Relaxed point defects in Hf5Ga2C3 (R-3m)

Each is one defect in a periodic cell, named by the atoms that it adds and removes. Nearby atoms may have rearranged, and its site needn't be the most stable one. Unless it was free, the lattice is the bulk crystal's, which may come from another functional.

One Ga vacancy (C27Ga17Hf45), relaxed in r2SCAN:
89
Lattice="-3.2866 3.7951 16.5575 -8.2166 -4.7438 16.5575 -1.6433 -0.9488 33.1149" pbc="T T T"
Hf -3.29 -1.899 7.014
Hf -1.674 0.965 6.988
C -1.643 -0.948 8.224
Ga -3.281 -1.894 11.749
Ga -1.626 0.936 11.737
Hf -4.931 -2.847 13.996
Hf -3.286 0.001 13.998
C -6.576 -3.797 15.175
C -4.93 -0.949 15.17
C -1.644 -0.949 15.175
C -3.287 1.9 15.175
Hf -3.288 -1.898 16.547
Hf -8.217 -4.744 16.582
C -4.946 -2.856 17.943
C -3.287 0.018 17.944
Hf -6.55 -3.782 19.141
Hf -4.931 -0.949 19.099
Hf -1.644 -0.949 19.099
Hf -3.287 1.87 19.139
Ga -3.286 -1.897 21.358
Ga -6.501 -1.785 21.354
Ga -4.998 0.833 21.354
Hf -6.543 -3.778 23.545
Hf -3.287 1.863 23.546
Hf -8.216 -0.943 23.571
Hf -4.929 -0.948 23.599
Hf -1.644 -0.949 23.598
C -4.943 -2.854 24.826
C -8.216 -2.847 24.781
C -6.576 0.002 24.834
C -3.286 0.016 24.825
Hf -8.217 -4.744 26.021
Hf -6.58 -1.902 26.071
Hf -3.286 -1.897 26.081
Hf -4.929 0.958 26.07
Ga -6.598 -3.809 28.293
Ga -8.22 -0.956 28.305
Ga -4.937 -0.939 28.302
Ga -1.634 -0.943 28.301
Ga -3.289 1.919 28.295
Hf -8.219 -4.745 30.56
Hf -9.862 -1.897 30.559
Hf -6.574 -1.897 30.552
Hf -3.285 -1.896 30.556
Hf -4.929 0.949 30.555
C -8.218 -2.845 31.726
C -4.929 -2.846 31.722
C -6.573 0 31.728
C -3.285 -0.002 31.732
Hf -9.859 -3.791 33.117
Hf -6.574 -3.795 33.113
Hf -8.219 -0.952 33.116
Hf -4.928 -0.953 33.115
C -8.215 -4.743 34.494
C -9.864 -1.895 34.535
C -6.573 -1.9 34.492
C -3.282 -1.895 34.534
C -4.914 0.939 34.501
Hf -4.937 -2.85 35.677
Hf -8.211 -2.85 35.678
Hf -6.574 0 35.656
Hf -3.311 0.013 35.697
Ga -9.793 -3.907 37.911
Ga -6.572 -3.794 37.909
Ga -8.083 -0.942 37.911
Ga -5.064 -0.95 37.912
Hf -8.211 -2.848 40.128
Hf -6.573 0 40.157
C -9.86 -1.897 41.338
C -8.213 -4.742 41.39
C -6.573 -1.901 41.392
C -4.916 0.942 41.382
Hf -9.86 -3.786 42.626
Hf -6.573 -3.795 42.635
Hf -8.224 -0.953 42.628
Hf -4.922 -0.952 42.628
Ga -8.225 -2.846 44.862
Ga -6.569 -0.011 44.86
Hf -9.861 -3.797 47.116
Hf -8.217 -0.95 47.109
C -9.859 -1.899 48.284
Hf -11.499 -2.847 49.674
Hf -8.221 -2.847 49.673
Hf -6.576 0.003 49.673
C -8.219 -0.947 51.05
C -9.86 -3.8 51.093
Hf -9.86 -1.891 52.235
Ga -11.567 -2.733 54.468
Hf -11.496 -2.851 59.183
